Relaxed structures from a DFT study of interstitial H in amorphous Ga2O3

They can include metastable forms and reference structures, such as a clean host or a free molecule. Learned potentials proposed many of the starting structures, and made any amorphous part.

A periodic cell (72 Ga, 1 H and 108 O atoms, charge -1), relaxed in r2SCAN:
181
Lattice="12.8193 0 0 0 12.8193 0 0 0 12.8193" pbc="T T T"
Ga 8.3 9.371 0.115
O 12.049 9.684 0.13
O 3.782 7.945 0.203
O 10.539 2.281 0.275
Ga 11.365 3.904 0.283
O 2.823 12.613 0.256
O 8.054 3.848 0.508
Ga 1.6 1.092 0.63
Ga 6.423 1.742 0.62
Ga 1.596 4.46 0.589
O 5.716 0.054 0.686
O 1.721 9.858 0.666
O 8.15 11.135 0.723
O 10.493 12.241 0.887
O 0.495 7.348 0.994
Ga 4.816 6.572 1.056
Ga 3.116 11.015 1.176
O 1.987 2.771 1.3
O 8.76 8.098 1.285
O 0.095 0.322 1.417
Ga 11.496 6.854 1.382
O 6.556 5.586 1.478
Ga 11.179 1.117 1.578
O 11.036 5.106 1.692
O 5.878 8.061 1.769
Ga 0.271 9.109 1.868
Ga 7.482 7.111 2.008
O 4.803 10.772 2.055
Ga 9.087 11.991 2.175
O 6.585 2.298 2.33
Ga 7.392 3.977 2.271
O 12.053 2.824 2.402
O 1.182 4.96 2.353
O 3.811 6.085 2.504
O 11.489 8.203 2.58
Ga 5.562 12.429 2.594
O 9.842 0.801 2.945
O 4.337 1.101 2.886
O 12.428 10.532 2.882
O 2.331 11.55 2.883
Ga 1.08 3.012 2.951
Ga 5.405 9.339 3.04
Ga 0.528 12.143 3.003
Ga 1.983 6.457 3.142
O 1.661 8.307 3.059
O 7.344 12.2 3.081
O 8.933 3.924 3.289
Ga 10.835 3.964 3.338
O 1.609 1.18 3.435
O 9.488 10.74 3.514
Ga 5.165 2.608 3.621
O 7.945 6.639 3.737
O 6.18 4.28 3.779
Ga 10.94 9.547 3.772
Ga 3.152 0.07 3.995
Ga 4.737 5.432 4.013
O 7.011 9.402 4.033
O 3.731 3.818 4.229
O 4.125 9.027 4.263
O 12.464 0.052 4.52
Ga 2.284 9.258 4.5
Ga 7.867 11.013 4.492
O 4.844 12.091 4.497
Ga 8.614 5.146 4.647
H 2.439 6.084 4.597
Ga 9.689 1.286 4.739
O 10.496 5.356 4.709
O 10.959 2.69 4.836
O 1.037 3.243 4.834
Ga 8.108 8.095 4.862
O 9.947 8.255 4.906
Ga 0.82 1.343 5.224
O 5.271 6.676 5.205
O 5.677 2.041 5.338
O 0.229 7.107 5.274
O 1.544 10.681 5.268
O 11.551 10.091 5.513
Ga 5.819 0.254 5.702
O 8.393 2.143 5.745
Ga 2.611 3.736 5.688
O 2.442 0.524 5.764
Ga 11.492 6.431 5.826
O 7.419 12.223 5.843
Ga 11.702 11.876 5.854
O 10.049 12.678 5.949
Ga 4.519 8.266 5.974
O 7.619 4.899 6.128
O 2.631 8.305 6.172
Ga 6.558 3.354 6.3
O 8.562 10.017 6.288
Ga 1.592 6.825 6.447
Ga 11.542 3.254 6.469
O 7.475 7.622 6.53
Ga 10.317 9.216 6.61
O 5.497 9.794 6.651
O 12.778 1.902 6.842
O 12.285 4.884 6.785
O 2.432 5.188 6.828
Ga 6.259 6.131 6.934
Ga 1.447 10.76 7.043
O 5.217 4.502 7.093
O 3.164 2.728 7.171
Ga 8.727 11.754 7.248
O 10.73 7.452 7.252
O 0.067 12.039 7.303
O 4.917 0.17 7.363
Ga 3.167 0.886 7.431
Ga 7.15 9.244 7.418
Ga 8.786 2.084 7.535
O 4.985 7.413 7.593
Ga 5.097 11.19 7.799
O 10.291 3.111 7.861
O 3.042 11.194 7.898
O 7.175 2.809 8.005
O 10.356 10.573 8.005
O 0.837 6.847 8.209
Ga 3.603 4.262 8.254
O 7.122 11.084 8.287
O 8.871 0.435 8.352
Ga 0.419 5.044 8.404
O 0.53 9.84 8.442
Ga 0.1 1.132 8.5
O 1.937 0.818 8.91
O 6.752 5.801 8.863
Ga 11.926 11.048 8.904
Ga 10.783 6.879 8.994
O 1.677 4.048 9.243
Ga 4.22 7.431 9.198
O 7.43 8.77 9.214
O 11.626 0.08 9.266
Ga 6.585 3.997 9.273
O 2.783 8.563 9.282
O 11.601 5.234 9.364
Ga 0.843 8.26 9.391
O 3.592 5.747 9.512
O 4.815 3.394 9.588
Ga 3.087 10.324 9.552
O 4.922 10.518 9.559
O 12.421 2.583 9.682
Ga 10.825 3.551 9.692
Ga 9.963 0.522 9.831
O 9.246 6.764 9.934
O 11.781 8.12 9.929
Ga 7.235 7.128 10.081
Ga 6.782 10.345 10.057
O 9.645 2.24 10.319
O 5.336 7.739 10.599
Ga 2.292 0.221 10.7
O 1.974 11.234 10.695
O 4.119 0.637 10.839
Ga 1.05 3.106 10.777
O 12.093 10.887 10.831
O 7.477 3.819 10.854
O 6.617 11.971 11.026
Ga 4.396 2.459 11.114
O 9.529 12.152 11.112
Ga 3.53 5.189 11.235
O 1.15 8.505 11.253
O 2.86 3.459 11.527
O 1.196 1.365 11.601
O 10.21 4.363 11.595
Ga 9.418 6.035 11.616
Ga 11.244 8.549 11.639
O 7.618 6.407 11.838
O 6.833 9.397 11.82
O 9.724 9.606 11.769
Ga 0.773 10.257 11.85
Ga 8.92 2.811 11.978
Ga 5.045 8.911 12.031
Ga 4.976 12.17 11.957
Ga 8.012 12.339 12.147
O 4.19 10.537 12.241
Ga 10.771 11.167 12.208
O 0.19 4.005 12.267
Ga 6.696 4.734 12.324
O 4.984 5.523 12.302
O 2.254 5.862 12.399
O 5.473 2.929 12.482
O 10.805 6.956 12.466
O 7.978 1.279 12.571
Ga 1.948 7.696 12.713

A periodic cell (72 Ga, 1 H and 108 O atoms, charge -1), relaxed in HSE06:
181
Lattice="12.8193 0 0 0 12.8193 0 0 0 12.8193" pbc="T T T"
Ga 8.293 9.393 0.106
O 12.055 9.687 0.115
O 3.785 7.934 0.185
O 2.762 12.608 0.232
O 10.529 2.302 0.288
Ga 11.351 3.921 0.274
O 8.044 3.854 0.499
Ga 1.569 1.102 0.629
Ga 6.421 1.747 0.615
Ga 1.575 4.464 0.609
O 5.694 0.069 0.681
O 1.724 9.853 0.664
O 8.152 11.156 0.707
O 10.49 12.251 0.878
O 0.49 7.356 0.986
Ga 4.817 6.571 1.06
Ga 3.106 11.031 1.167
O 1.959 2.773 1.305
O 8.728 8.121 1.276
O 0.076 0.347 1.44
Ga 11.495 6.864 1.373
O 6.566 5.606 1.468
Ga 11.165 1.132 1.582
O 11.05 5.116 1.687
O 5.856 8.064 1.79
Ga 0.275 9.108 1.867
Ga 7.467 7.132 2.015
O 4.785 10.784 2.066
Ga 9.086 11.997 2.167
O 6.586 2.309 2.319
Ga 7.388 3.988 2.26
O 12.041 2.835 2.426
O 1.184 4.958 2.372
O 3.812 6.082 2.504
O 11.484 8.213 2.566
Ga 5.557 12.437 2.588
O 9.842 0.8 2.948
O 4.345 1.112 2.892
O 12.429 10.533 2.871
O 2.325 11.581 2.869
Ga 1.065 3.007 2.964
Ga 5.388 9.352 3.048
Ga 0.522 12.144 3.003
O 1.653 8.289 3.071
O 7.339 12.204 3.067
Ga 1.989 6.446 3.158
O 8.93 3.956 3.278
Ga 10.827 3.975 3.344
O 1.611 1.19 3.446
O 9.478 10.746 3.501
Ga 5.176 2.615 3.623
O 7.94 6.659 3.737
O 6.169 4.289 3.751
Ga 10.929 9.552 3.759
Ga 3.153 0.082 3.987
Ga 4.73 5.431 4.015
O 6.998 9.418 4.036
O 3.744 3.815 4.251
O 4.122 9.022 4.276
O 12.478 0.045 4.53
Ga 2.281 9.223 4.517
Ga 7.861 11.024 4.475
O 4.845 12.108 4.49
Ga 8.612 5.168 4.638
H 2.474 6.073 4.609
Ga 9.697 1.283 4.742
O 10.494 5.363 4.714
O 10.948 2.698 4.847
O 1.046 3.232 4.849
Ga 8.094 8.113 4.862
O 9.925 8.279 4.893
Ga 0.832 1.333 5.232
O 5.261 6.664 5.216
O 5.699 2.044 5.335
O 0.246 7.059 5.284
O 1.545 10.648 5.27
O 11.543 10.09 5.494
Ga 5.82 0.257 5.699
O 8.4 2.129 5.749
Ga 2.617 3.728 5.699
O 2.45 0.519 5.768
Ga 11.512 6.394 5.846
O 7.415 12.215 5.836
Ga 11.703 11.867 5.853
O 10.051 12.668 5.938
Ga 4.522 8.254 5.983
O 7.61 4.898 6.108
O 2.637 8.276 6.176
Ga 6.564 3.353 6.309
O 8.56 10.015 6.3
Ga 11.552 3.229 6.479
Ga 1.602 6.804 6.463
O 7.463 7.627 6.523
Ga 10.318 9.214 6.592
O 5.49 9.781 6.669
O 12.287 4.859 6.803
O 2.444 5.176 6.839
O 12.783 1.88 6.851
Ga 6.257 6.126 6.933
Ga 1.449 10.757 7.039
O 5.228 4.492 7.109
O 3.163 2.722 7.183
O 10.74 7.447 7.239
Ga 8.727 11.749 7.239
O 0.065 12.018 7.298
O 4.911 0.16 7.353
Ga 3.166 0.881 7.438
Ga 7.149 9.244 7.417
Ga 8.79 2.075 7.532
O 4.983 7.399 7.599
Ga 5.099 11.188 7.801
O 10.296 3.093 7.863
O 3.044 11.179 7.888
O 7.191 2.813 8.005
O 10.373 10.567 7.99
O 0.837 6.838 8.218
O 8.89 0.428 8.344
Ga 3.611 4.255 8.262
O 7.117 11.083 8.284
Ga 0.411 5.041 8.425
O 0.543 9.837 8.447
Ga 0.12 1.136 8.518
O 1.947 0.797 8.926
O 6.763 5.797 8.857
Ga 11.935 11.045 8.896
Ga 10.784 6.888 8.986
Ga 4.217 7.416 9.203
O 7.424 8.773 9.21
O 11.643 0.078 9.26
Ga 6.585 3.996 9.268
O 1.671 4.057 9.26
O 2.788 8.555 9.287
O 11.585 5.234 9.357
Ga 0.847 8.258 9.391
O 3.604 5.732 9.531
Ga 3.082 10.319 9.537
O 4.824 3.38 9.583
O 4.915 10.537 9.565
O 12.428 2.591 9.68
Ga 10.828 3.546 9.685
Ga 9.983 0.526 9.819
O 9.25 6.78 9.926
O 11.786 8.112 9.934
Ga 6.774 10.341 10.05
Ga 7.234 7.129 10.069
O 9.662 2.238 10.327
O 5.338 7.749 10.589
Ga 2.301 0.206 10.742
O 1.984 11.221 10.696
Ga 1.053 3.109 10.787
O 7.478 3.82 10.848
O 12.101 10.886 10.826
O 4.125 0.632 10.859
O 6.641 11.966 11.021
Ga 4.402 2.454 11.11
O 9.553 12.168 11.108
Ga 3.527 5.178 11.253
O 1.159 8.495 11.25
O 2.867 3.448 11.523
O 1.188 1.37 11.598
O 10.204 4.373 11.591
Ga 9.416 6.043 11.601
Ga 11.236 8.557 11.634
O 7.619 6.402 11.813
O 6.824 9.403 11.817
O 9.727 9.623 11.775
Ga 0.779 10.243 11.843
Ga 5.011 12.161 11.943
Ga 8.911 2.819 11.971
Ga 5.038 8.914 12.022
Ga 8.038 12.354 12.13
Ga 10.784 11.174 12.205
O 0.184 4.007 12.274
Ga 6.697 4.74 12.314
O 4.985 5.521 12.308
O 4.205 10.548 12.254
O 2.255 5.85 12.418
O 5.481 2.929 12.468
O 10.785 6.972 12.466
O 7.97 1.287 12.558
Ga 1.948 7.689 12.713

A periodic cell (72 Ga and 108 O atoms), relaxed in r2SCAN:
180
Lattice="12.8193 0 0 0 12.8193 0 0 0 12.8193" pbc="T T T"
Ga 8.338 9.354 0.126
O 3.785 7.95 0.232
O 12.087 9.653 0.164
O 10.546 2.319 0.282
Ga 11.38 3.936 0.254
O 2.81 12.601 0.261
O 8.065 3.88 0.529
Ga 1.611 1.104 0.632
Ga 6.444 1.764 0.625
Ga 1.597 4.444 0.635
O 5.735 0.073 0.689
O 1.747 9.839 0.666
O 8.187 11.125 0.73
O 10.511 12.26 0.886
Ga 4.742 6.576 1.165
O 0.615 7.269 1.197
Ga 3.139 11.014 1.18
O 2.009 2.766 1.339
O 8.796 8.056 1.284
O 0.106 0.345 1.42
Ga 11.418 6.911 1.371
O 6.525 5.598 1.512
Ga 11.192 1.142 1.573
O 11.057 5.135 1.666
O 5.873 8.06 1.794
Ga 0.268 9.21 1.87
Ga 7.481 7.111 2.014
O 4.828 10.798 2.049
Ga 9.097 12.026 2.175
O 6.6 2.307 2.343
Ga 7.396 3.991 2.297
O 12.072 2.821 2.418
O 1.172 4.912 2.427
O 11.532 8.231 2.591
Ga 5.58 12.458 2.595
O 3.638 6.227 2.651
O 9.858 0.829 2.944
O 4.341 1.107 2.901
O 12.397 10.612 2.869
O 2.349 11.504 2.913
Ga 1.092 2.974 2.991
Ga 1.571 6.639 2.952
Ga 5.444 9.377 3.034
Ga 0.549 12.194 3.018
O 1.626 8.477 3.129
O 7.359 12.23 3.083
O 8.951 3.959 3.304
Ga 10.854 3.962 3.316
O 1.623 1.129 3.453
O 9.496 10.788 3.518
Ga 5.17 2.62 3.627
O 7.96 6.66 3.744
O 6.146 4.301 3.773
Ga 10.932 9.603 3.753
Ga 3.18 0.054 4.019
Ga 4.701 5.447 4.024
O 7.038 9.434 4.026
O 3.705 3.826 4.214
O 4.188 9.098 4.285
Ga 2.384 9.429 4.482
Ga 7.879 11.046 4.494
O 4.872 12.096 4.51
O 12.469 0.063 4.552
O 10.594 5.403 4.628
Ga 9.715 1.286 4.747
Ga 8.693 5.204 4.651
O 10.961 2.711 4.851
O 1.063 3.187 4.873
Ga 8.112 8.126 4.859
O 9.942 8.31 4.857
O 0.602 6.655 4.95
O 5.261 6.686 5.212
Ga 0.848 1.305 5.274
O 5.702 2.057 5.341
O 1.594 10.773 5.321
O 11.619 10.074 5.491
Ga 5.839 0.272 5.714
Ga 2.653 3.656 5.707
Ga 11.739 6.317 5.723
O 2.496 0.549 5.794
O 8.415 2.13 5.77
Ga 11.723 11.86 5.872
O 7.433 12.227 5.862
O 10.067 12.662 5.947
Ga 4.561 8.293 5.982
O 7.678 4.918 6.111
O 2.656 8.327 6.117
Ga 6.648 3.347 6.288
O 8.593 10.017 6.298
Ga 1.76 6.792 6.428
Ga 11.582 3.215 6.485
O 7.491 7.631 6.53
Ga 10.367 9.193 6.56
O 2.597 5.189 6.743
O 5.534 9.797 6.681
O 12.379 4.839 6.762
O 12.801 1.871 6.884
Ga 6.283 6.131 6.931
O 5.293 4.486 7.096
O 10.959 7.411 7.106
Ga 1.487 10.797 7.093
O 3.211 2.719 7.212
Ga 8.756 11.749 7.25
O 0.073 12.037 7.336
O 4.956 0.172 7.386
Ga 7.194 9.253 7.434
Ga 3.208 0.877 7.478
Ga 8.832 2.071 7.559
O 4.975 7.399 7.597
Ga 5.151 11.199 7.832
O 10.331 3.116 7.871
O 3.087 11.194 7.94
O 7.234 2.816 8.017
O 10.407 10.529 7.981
O 0.899 6.842 8.116
Ga 3.694 4.259 8.256
O 7.162 11.087 8.31
O 8.95 0.419 8.362
Ga 0.458 5.04 8.408
Ga 0.129 1.106 8.545
O 0.581 9.834 8.453
O 1.968 0.799 8.944
O 6.774 5.807 8.864
Ga 10.825 6.858 8.882
Ga 11.947 11.014 8.91
O 1.716 4.054 9.228
Ga 4.257 7.418 9.225
O 7.466 8.772 9.228
Ga 6.633 3.999 9.28
O 11.642 5.231 9.326
O 11.691 0.039 9.362
Ga 0.88 8.235 9.367
O 2.805 8.543 9.365
O 3.63 5.732 9.54
O 4.868 3.379 9.588
Ga 3.13 10.315 9.587
O 4.962 10.504 9.582
O 12.453 2.583 9.697
Ga 10.858 3.55 9.703
O 11.816 8.092 9.835
Ga 10.011 0.518 9.863
O 9.3 6.759 9.854
Ga 7.265 7.128 10.075
Ga 6.821 10.338 10.083
O 9.668 2.24 10.329
O 5.372 7.729 10.622
Ga 2.321 0.205 10.744
O 1.973 11.214 10.708
Ga 1.092 3.11 10.776
O 12.069 10.745 10.834
O 4.147 0.624 10.859
O 7.5 3.846 10.879
O 6.654 11.967 11.04
Ga 4.431 2.452 11.113
O 9.551 12.138 11.125
Ga 3.556 5.187 11.275
O 1.08 8.43 11.293
O 2.89 3.452 11.524
Ga 11.319 8.591 11.547
O 1.218 1.37 11.61
O 10.243 4.385 11.563
Ga 9.485 6.071 11.556
O 7.686 6.427 11.821
O 6.859 9.392 11.849
O 9.761 9.585 11.782
Ga 0.801 10.23 11.856
Ga 8.921 2.838 11.98
Ga 5.02 12.157 11.965
Ga 5.076 8.892 12.062
O 4.212 10.529 12.245
Ga 10.772 11.155 12.232
Ga 8.04 12.348 12.166
O 0.222 4.003 12.275
Ga 6.712 4.778 12.351
O 4.982 5.549 12.373
O 2.269 5.845 12.45
O 10.896 6.987 12.41
O 5.492 2.945 12.485
O 8.002 1.292 12.584
Ga 1.962 7.684 12.742

A periodic cell (72 Ga, 1 H and 108 O atoms, charge +1), relaxed in r2SCAN:
181
Lattice="12.8193 0 0 0 12.8193 0 0 0 12.8193" pbc="T T T"
O 3.831 7.941 0.1
Ga 8.323 9.371 0.126
O 12.088 9.681 0.095
O 10.621 2.304 0.273
Ga 11.499 3.908 0.324
O 2.806 12.645 0.366
O 8.099 3.838 0.539
O 1.758 9.868 0.614
O 5.763 0.05 0.674
Ga 1.644 1.196 0.726
Ga 6.502 1.744 0.65
O 8.163 11.136 0.727
Ga 1.847 4.665 0.868
Ga 4.768 6.463 0.906
O 10.515 12.239 0.903
O 0.524 7.341 0.967
Ga 3.198 10.977 1.01
Ga 11.523 6.838 1.333
O 0.106 0.376 1.428
O 6.552 5.573 1.367
O 8.636 8.161 1.394
O 2.027 2.854 1.469
Ga 11.177 1.133 1.589
O 11.011 5.113 1.686
O 3.542 5.473 1.832
Ga 0.244 9.146 1.767
Ga 7.381 7.092 2.028
O 5.665 7.843 2.015
O 4.751 10.722 2.103
Ga 9.09 12.001 2.174
Ga 7.321 4.027 2.275
O 6.608 2.313 2.374
O 12.037 2.816 2.461
O 1.03 5.036 2.587
O 11.525 8.189 2.555
Ga 5.563 12.392 2.556
O 4.341 1.018 2.837
O 12.44 10.56 2.843
O 9.823 0.815 2.947
O 1.631 8.435 3.004
Ga 0.482 12.203 2.984
Ga 1.052 3.018 3.061
Ga 5.393 9.303 3.083
O 2.319 11.413 3.052
O 7.329 12.207 3.089
O 8.861 3.984 3.322
Ga 10.803 3.973 3.326
O 1.604 1.066 3.482
Ga 1.451 6.632 3.466
O 9.474 10.74 3.506
Ga 5.123 2.557 3.57
O 5.786 4.385 3.627
Ga 4.066 5.118 3.578
Ga 10.927 9.541 3.712
O 7.826 6.642 3.772
Ga 3.173 0.108 4.033
Ga 2.398 9.778 3.969
O 3.436 3.425 4.112
O 6.965 9.435 4.074
O 4.106 9.06 4.378
O 2.982 6.273 4.525
Ga 7.869 11.038 4.487
O 4.814 12.075 4.542
O 12.433 -0.001 4.552
Ga 9.652 1.306 4.739
Ga 8.683 5.241 4.653
O 10.556 5.405 4.666
Ga 8.104 8.135 4.826
O 9.92 8.252 4.849
O 10.895 2.716 4.876
O 0.94 3.103 4.942
O 0.459 6.815 5.11
Ga 0.779 1.224 5.332
O 5.699 2.046 5.276
O 11.567 10.043 5.442
O 1.579 10.152 5.523
Ga 5.835 0.268 5.686
Ga 2.581 3.501 5.748
O 2.389 0.349 5.848
O 8.359 2.115 5.795
Ga 11.652 6.32 5.831
Ga 11.624 11.815 5.854
O 7.388 12.162 5.887
O 9.993 12.645 5.902
O 7.611 4.903 6.066
H 1.996 9.017 6.092
Ga 4.378 8.613 6.155
Ga 6.605 3.308 6.283
Ga 1.905 6.604 6.32
O 8.581 9.967 6.298
O 7.333 7.618 6.446
Ga 11.584 3.216 6.495
O 2.611 8.28 6.555
Ga 10.359 9.174 6.555
O 12.349 4.843 6.796
O 2.41 4.944 6.896
O 5.507 9.862 6.866
O 12.788 1.871 6.954
O 5.245 4.488 7.008
Ga 6.38 6.043 7.053
Ga 1.478 10.951 7.119
O 3.244 2.569 7.211
O 10.873 7.422 7.163
Ga 8.794 11.763 7.25
O 0.018 12.034 7.244
O 4.877 7.226 7.283
O 5.017 0.245 7.395
Ga 7.227 9.239 7.427
Ga 3.174 0.724 7.53
Ga 8.838 2.103 7.578
O 10.341 3.128 7.902
O 10.422 10.582 7.929
O 3.092 11.365 7.932
O 7.224 2.843 8.01
Ga 5.352 11.364 7.959
O 0.938 6.83 8.099
Ga 3.682 4.152 8.247
O 7.247 11.094 8.349
O 8.953 0.441 8.358
Ga 0.537 5.042 8.418
O 0.64 9.921 8.495
Ga 0.147 1.269 8.68
O 6.765 5.794 8.884
Ga 10.872 6.856 8.938
Ga 11.964 11.068 8.894
O 1.943 0.804 9.014
Ga 4.26 7.388 9.033
O 7.552 8.758 9.193
O 11.702 0.095 9.295
O 1.731 4.021 9.33
Ga 6.655 3.962 9.328
Ga 0.932 8.254 9.292
O 2.904 8.607 9.27
O 11.699 5.243 9.35
O 3.66 5.718 9.405
Ga 3.154 10.383 9.535
O 4.893 3.361 9.588
O 4.997 10.639 9.642
Ga 10.037 0.553 9.849
Ga 10.87 3.592 9.754
O 9.311 6.7 9.85
O 11.831 8.141 9.845
O 12.454 2.628 9.876
Ga 7.311 7.129 10.087
Ga 6.904 10.307 10.101
O 9.673 2.255 10.339
O 5.401 7.808 10.391
O 2.059 11.252 10.738
Ga 2.333 0.249 10.819
O 12.106 10.849 10.809
O 4.18 0.634 10.887
O 7.599 3.858 10.859
Ga 1.119 3.199 10.951
O 6.764 11.963 11.018
Ga 4.471 2.461 11.149
O 9.62 12.161 11.115
Ga 3.549 5.181 11.15
O 1.185 8.501 11.181
O 2.972 3.456 11.572
O 10.324 4.371 11.605
Ga 9.495 6.02 11.563
Ga 11.279 8.573 11.554
O 1.262 1.421 11.706
O 7.71 6.438 11.815
O 6.85 9.341 11.815
O 9.743 9.612 11.78
Ga 0.815 10.245 11.781
Ga 5.036 8.886 11.877
Ga 5.129 12.165 11.892
Ga 9.014 2.82 12.033
O 5.089 5.58 12.078
O 4.286 10.563 12.236
Ga 10.823 11.166 12.222
Ga 8.13 12.361 12.164
Ga 6.769 4.738 12.308
O 2.254 5.875 12.272
O 10.806 7.015 12.44
O 5.586 2.942 12.485
O 0.368 4.072 12.48
O 8.067 1.28 12.631
Ga 1.964 7.667 12.641

A periodic cell (72 Ga, 1 H and 108 O atoms, charge +1), relaxed in HSE06:
181
Lattice="12.8193 0 0 0 12.8193 0 0 0 12.8193" pbc="T T T"
O 3.833 7.931 0.09
Ga 8.316 9.389 0.118
O 12.094 9.681 0.081
O 10.612 2.321 0.286
Ga 11.492 3.919 0.317
O 2.801 12.642 0.387
O 8.085 3.839 0.532
Ga 6.502 1.749 0.646
O 1.757 9.87 0.615
O 5.757 0.058 0.672
Ga 1.64 1.19 0.726
O 8.17 11.153 0.713
Ga 1.844 4.662 0.879
Ga 4.765 6.456 0.907
O 10.517 12.246 0.894
O 0.518 7.352 0.958
Ga 3.2 10.972 1.001
Ga 11.524 6.845 1.329
O 0.101 0.389 1.443
O 6.556 5.586 1.363
O 8.599 8.177 1.381
O 2.01 2.85 1.471
Ga 11.173 1.14 1.588
O 11.029 5.12 1.686
O 3.545 5.466 1.831
Ga 0.243 9.148 1.764
Ga 7.363 7.106 2.036
O 5.644 7.842 2.031
O 4.738 10.726 2.111
Ga 9.095 12.004 2.166
Ga 7.315 4.036 2.268
O 6.605 2.323 2.364
O 12.027 2.821 2.477
O 11.513 8.202 2.539
O 1.038 5.038 2.591
Ga 5.559 12.396 2.551
O 4.35 1.022 2.849
O 12.439 10.561 2.836
O 9.83 0.809 2.949
O 1.615 8.428 3.016
Ga 0.482 12.202 2.987
Ga 1.035 3.008 3.061
Ga 5.377 9.306 3.092
O 2.308 11.408 3.081
O 7.326 12.207 3.073
O 8.859 4.011 3.308
Ga 10.797 3.982 3.328
O 1.605 1.062 3.483
Ga 1.455 6.626 3.48
O 9.465 10.741 3.495
Ga 5.136 2.558 3.577
O 5.783 4.387 3.611
Ga 4.062 5.109 3.574
Ga 10.92 9.546 3.704
O 7.831 6.661 3.771
Ga 3.174 0.105 4.029
Ga 2.38 9.77 3.982
O 3.458 3.424 4.132
O 6.955 9.443 4.076
O 4.096 9.063 4.388
O 2.985 6.264 4.523
Ga 7.859 11.046 4.468
O 4.82 12.085 4.536
Ga 8.681 5.258 4.643
O 12.444 12.813 4.56
Ga 9.664 1.304 4.739
O 10.553 5.408 4.675
Ga 8.097 8.15 4.829
O 9.909 8.268 4.846
O 10.891 2.724 4.882
O 0.956 3.091 4.941
O 0.462 6.792 5.121
Ga 0.789 1.217 5.33
O 5.724 2.047 5.277
O 11.556 10.049 5.431
O 1.584 10.12 5.549
Ga 5.838 0.268 5.683
O 2.399 0.357 5.844
O 8.373 2.111 5.793
Ga 2.588 3.497 5.753
Ga 11.657 6.304 5.845
Ga 11.626 11.813 5.856
O 7.39 12.157 5.876
O 9.998 12.641 5.897
O 7.609 4.909 6.05
H 2.013 8.992 6.109
Ga 4.382 8.605 6.16
Ga 6.618 3.312 6.285
Ga 1.903 6.588 6.328
O 8.581 9.964 6.31
O 7.329 7.625 6.443
Ga 11.591 3.203 6.499
Ga 10.36 9.176 6.545
O 2.622 8.254 6.558
O 12.354 4.83 6.806
O 2.428 4.94 6.897
O 5.502 9.856 6.872
O 12.794 1.861 6.951
O 5.263 4.487 7.018
Ga 6.391 6.045 7.057
Ga 1.472 10.937 7.129
O 3.245 2.571 7.219
O 10.878 7.424 7.162
Ga 8.792 11.758 7.24
O 0.017 12.019 7.244
O 4.891 7.228 7.292
O 5.009 0.231 7.384
Ga 7.223 9.242 7.427
Ga 3.174 0.725 7.524
Ga 8.845 2.095 7.571
O 10.351 3.107 7.904
O 10.432 10.579 7.921
O 3.083 11.361 7.934
O 7.242 2.852 8.005
Ga 5.349 11.359 7.956
O 0.935 6.825 8.108
Ga 3.704 4.155 8.241
O 8.959 0.436 8.35
O 7.239 11.095 8.345
Ga 0.523 5.047 8.437
O 0.639 9.92 8.51
Ga 0.149 1.268 8.678
O 6.784 5.791 8.881
Ga 10.87 6.868 8.939
Ga 11.963 11.069 8.894
O 1.942 0.799 9.008
Ga 4.258 7.383 9.034
O 7.536 8.762 9.191
O 11.7 0.097 9.282
Ga 6.662 3.961 9.324
O 11.676 5.242 9.34
Ga 0.935 8.253 9.297
O 2.907 8.607 9.263
O 1.717 4.044 9.352
O 3.675 5.71 9.412
Ga 3.149 10.382 9.532
O 4.905 3.354 9.582
O 4.99 10.641 9.637
Ga 10.039 0.553 9.84
Ga 10.873 3.583 9.751
O 12.461 2.627 9.871
O 9.316 6.726 9.854
O 11.838 8.13 9.865
Ga 7.309 7.133 10.082
Ga 6.888 10.308 10.096
O 9.686 2.251 10.348
O 5.398 7.808 10.389
O 2.07 11.251 10.746
Ga 2.333 0.249 10.809
O 12.115 10.868 10.812
O 4.174 0.634 10.899
O 7.599 3.854 10.856
Ga 1.119 3.199 10.958
O 6.76 11.958 11.02
Ga 4.476 2.459 11.14
O 9.623 12.169 11.11
Ga 3.544 5.175 11.154
O 1.206 8.503 11.179
O 2.978 3.449 11.56
O 10.32 4.377 11.602
Ga 9.491 6.022 11.555
Ga 11.268 8.572 11.564
O 1.272 1.418 11.706
O 7.706 6.427 11.797
O 6.845 9.345 11.808
O 9.748 9.622 11.788
Ga 0.817 10.239 11.777
Ga 5.035 8.883 11.875
Ga 5.13 12.167 11.896
Ga 9.008 2.823 12.032
O 5.083 5.569 12.084
Ga 8.132 12.37 12.15
O 4.297 10.562 12.241
Ga 10.826 11.173 12.215
Ga 6.766 4.737 12.299
O 2.255 5.866 12.283
O 10.788 7.02 12.447
O 5.59 2.934 12.471
O 0.365 4.066 12.484
O 8.061 1.284 12.62
Ga 1.964 7.66 12.639
